Relaxed crystal structures

CsAsSe2 (P21/c), relaxed in r2SCAN+rVV10:
{"group": "P2_1/c", "cell": {"a": 7.15, "b": 14.701, "c": 11.251, "beta": 115.14}, "sites": [["Cs", "4e", 0.1879, 0.2012, 0.0433], ["Cs", "4e", 0.2854, 0.6068, 0.0675], ["As", "4e", 0.0352, 0.5106, 0.3291], ["As", "4e", 0.4179, 0.5605, 0.6584], ["Se", "4e", 0.1689, 0.094, 0.3538], ["Se", "4e", 0.2175, 0.1014, 0.7508], ["Se", "4e", 0.307, 0.6234, 0.4367], ["Se", "4e", 0.32, 0.6758, 0.7612]]}

CsAsSe2 (P21/c), relaxed in r2SCAN:
{"group": "P2_1/c", "cell": {"a": 7.253, "b": 15.144, "c": 11.35, "beta": 114.8}, "sites": [["Cs", "4e", 0.1825, 0.2028, 0.0407], ["Cs", "4e", 0.2915, 0.6042, 0.0657], ["As", "4e", 0.0445, 0.5119, 0.3314], ["As", "4e", 0.4173, 0.5635, 0.6585], ["Se", "4e", 0.1583, 0.0918, 0.3499], ["Se", "4e", 0.2207, 0.0981, 0.7519], ["Se", "4e", 0.3099, 0.6215, 0.4369], ["Se", "4e", 0.3266, 0.6785, 0.7582]]}

SiAs4Se8 (P1), relaxed in r2SCAN+rVV10:
{"group": "P1", "cell": {"a": 15.667, "b": 5.804, "c": 3.885, "alpha": 89.57, "beta": 90.39, "gamma": 74.6}, "sites": [["Si", "1a", 0.7098, 0.805, 0.654], ["As", "1a", 0.929, 0.7799, 0.0239], ["As", "1a", 0.1011, -0.0608, 0.509], ["As", "1a", 0.3019, -0.0143, 0.4984], ["As", "1a", 0.5041, 0.8506, 0.0345], ["Se", "1a", 0.053, 0.5863, 0.6206], ["Se", "1a", 0.9781, 0.133, 0.1094], ["Se", "1a", 0.8126, 0.017, 0.6227], ["Se", "1a", 0.2263, 0.7336, 0.1462], ["Se", "1a", 0.3786, 0.1913, 0.0977], ["Se", "1a", 0.4259, 0.6499, 0.6141], ["Se", "1a", 0.5776, 0.0869, 0.6402], ["Se", "1a", 0.7257, 0.5549, 0.1486]]}

As2Te2S (C2/m), relaxed in r2SCAN+rVV10:
{"group": "C2/m", "cell": {"a": 14.324, "b": 3.882, "c": 9.785, "beta": 96.62}, "sites": [["As", "4i", 0.0974, 0, 0.4092], ["As", "4i", 0.2885, 0, 0.8707], ["Te", "4i", 0.2718, 0, 0.3335], ["Te", "4i", 0.4853, 0, 0.7492], ["S", "4i", 0.1488, 0, 0.9615]]}
